Relaxed structures: Ru(0001) on TaN(110) (rock salt structure)

The metal film is strained to fit the substrate, and the learned potential PET-MAD placed it. DFT then relaxed the substrate's upper half and the film's two nearest planes, with the rest of the film rigid.

The strained film alone (56 Ru atoms), relaxed in r2SCAN+rVV10:
56
Lattice="0 4.387 0 -18.6127 0 0 0 0 27.7236" pbc="T T F"
Ru -17.468 0.015 15.21
Ru -14.808 0.017 15.213
Ru -12.148 0.019 15.205
Ru -9.493 0.019 15.206
Ru -6.832 0.017 15.214
Ru -4.172 0.015 15.21
Ru -1.513 0.014 15.211
Ru -16.138 2.198 15.704
Ru -13.478 2.201 15.704
Ru -10.82 2.206 15.7
Ru -8.162 2.203 15.703
Ru -5.502 2.198 15.703
Ru -2.843 2.196 15.704
Ru -0.184 2.196 15.704
Ru -16.138 0.032 17.414
Ru -13.479 0.032 17.423
Ru -10.82 0.032 17.413
Ru -8.16 0.032 17.424
Ru -5.502 0.032 17.413
Ru -2.843 0.032 17.415
Ru -0.184 0.032 17.416
Ru -17.467 2.23 17.914
Ru -14.809 2.229 17.914
Ru -12.148 2.229 17.913
Ru -9.492 2.229 17.913
Ru -6.831 2.229 17.914
Ru -4.173 2.23 17.914
Ru -1.514 2.23 17.915
Ru -16.138 1.496 19.984
Ru -13.479 1.496 19.984
Ru -10.82 1.496 19.984
Ru -8.161 1.496 19.984
Ru -5.502 1.496 19.984
Ru -2.843 1.496 19.984
Ru -0.185 1.496 19.984
Ru -17.468 3.69 19.984
Ru -14.809 3.69 19.984
Ru -12.15 3.69 19.984
Ru -9.491 3.69 19.984
Ru -6.832 3.69 19.984
Ru -4.173 3.69 19.984
Ru -1.514 3.69 19.984
Ru -16.138 0.034 22.111
Ru -13.479 0.034 22.111
Ru -10.82 0.034 22.111
Ru -8.161 0.034 22.111
Ru -5.502 0.034 22.111
Ru -2.843 0.034 22.111
Ru -0.185 0.034 22.111
Ru -17.468 2.227 22.111
Ru -14.809 2.227 22.111
Ru -12.15 2.227 22.111
Ru -9.491 2.227 22.111
Ru -6.832 2.227 22.111
Ru -4.173 2.227 22.111
Ru -1.514 2.227 22.111

The substrate's slab alone (36 N and 36 Ta atoms), relaxed in r2SCAN+rVV10:
72
Lattice="0 4.387 0 -18.6127 0 0 0 0 27.7236" pbc="T T F"
N -15.51 2.274 5.5
N -12.408 2.274 5.5
N -9.306 2.274 5.5
N -6.204 2.274 5.5
N -3.102 2.274 5.5
N 0 2.274 5.5
Ta -15.51 0.008 5.679
Ta -12.408 0.008 5.679
Ta -9.306 0.008 5.679
Ta -6.204 0.008 5.679
Ta -3.102 0.008 5.679
Ta 0 0.008 5.679
Ta -17.061 2.477 6.866
Ta -13.959 2.477 6.866
Ta -10.857 2.477 6.866
Ta -7.755 2.477 6.866
Ta -4.653 2.477 6.866
Ta -1.551 2.477 6.866
N -17.062 0.369 7.075
N -13.959 0.369 7.075
N -10.857 0.369 7.075
N -7.755 0.369 7.075
N -4.653 0.369 7.075
N -1.551 0.369 7.075
Ta -15.511 0 8.581
Ta -12.408 0 8.581
Ta -9.306 0 8.581
Ta -6.204 0 8.581
Ta -3.102 0 8.581
Ta 0 0 8.581
N -15.511 2.193 8.581
N -12.408 2.193 8.581
N -9.306 2.193 8.581
N -6.204 2.193 8.581
N -3.102 2.193 8.581
N 0 2.193 8.581
N -17.061 0.274 10.1
N -13.959 0.274 10.1
N -10.857 0.274 10.1
N -7.755 0.274 10.1
N -4.653 0.274 10.1
N -1.55 0.274 10.1
Ta -4.654 2.45 10.082
Ta -17.062 2.45 10.082
Ta -13.961 2.45 10.082
Ta -10.858 2.45 10.082
Ta -7.756 2.45 10.082
Ta -1.552 2.45 10.082
N -15.511 2.098 11.579
N -12.409 2.098 11.578
N -9.306 2.098 11.579
N -6.204 2.098 11.578
N -3.102 2.098 11.579
N 0 2.098 11.578
Ta -15.51 4.38 11.808
Ta -12.408 4.38 11.809
Ta -9.306 4.38 11.808
Ta -6.204 4.38 11.809
Ta -3.102 4.38 11.808
Ta 0.001 4.38 11.809
Ta -17.061 2.447 12.992
Ta -13.959 2.447 12.992
Ta -10.857 2.447 12.992
Ta -7.755 2.447 12.992
Ta -4.653 2.447 12.992
Ta -1.551 2.447 12.992
N -17.061 0.195 13.179
N -13.959 0.195 13.179
N -10.857 0.195 13.179
N -7.755 0.195 13.179
N -4.653 0.195 13.179
N -1.551 0.195 13.179

The strained film alone (56 Ru atoms), relaxed in r2SCAN+rVV10:
56
Lattice="0 4.387 0 -18.6127 0 0 0 0 27.7236" pbc="T T F"
Ru -17.405 0.916 15.257
Ru -14.746 0.916 15.257
Ru -12.087 0.916 15.257
Ru -9.428 0.916 15.257
Ru -6.769 0.916 15.257
Ru -4.11 0.916 15.257
Ru -1.451 0.916 15.257
Ru -16.075 3.11 15.257
Ru -13.416 3.11 15.257
Ru -10.757 3.11 15.257
Ru -8.098 3.11 15.257
Ru -5.439 3.11 15.257
Ru -2.781 3.11 15.257
Ru -0.122 3.11 15.257
Ru -16.075 1.623 17.366
Ru -13.416 1.623 17.366
Ru -10.757 1.623 17.366
Ru -8.098 1.623 17.366
Ru -5.439 1.623 17.366
Ru -2.78 1.623 17.366
Ru -0.121 1.623 17.366
Ru -17.405 3.817 17.366
Ru -14.746 3.817 17.366
Ru -12.087 3.817 17.366
Ru -9.428 3.817 17.366
Ru -6.769 3.817 17.366
Ru -4.11 3.817 17.366
Ru -1.451 3.817 17.366
Ru -17.404 0.923 19.536
Ru -14.745 0.923 19.536
Ru -12.086 0.923 19.536
Ru -9.427 0.923 19.536
Ru -6.768 0.923 19.536
Ru -4.109 0.923 19.536
Ru -1.45 0.923 19.536
Ru -16.075 3.116 19.536
Ru -13.416 3.116 19.536
Ru -10.757 3.116 19.536
Ru -8.098 3.116 19.536
Ru -5.439 3.116 19.536
Ru -2.78 3.116 19.536
Ru -0.121 3.116 19.536
Ru -16.075 1.654 21.664
Ru -13.416 1.654 21.664
Ru -10.757 1.654 21.664
Ru -8.098 1.654 21.664
Ru -5.439 1.654 21.664
Ru -2.78 1.654 21.664
Ru -0.121 1.654 21.664
Ru -17.404 3.847 21.664
Ru -14.745 3.847 21.664
Ru -12.086 3.847 21.664
Ru -9.427 3.847 21.664
Ru -6.768 3.847 21.664
Ru -4.109 3.847 21.664
Ru -1.45 3.847 21.664
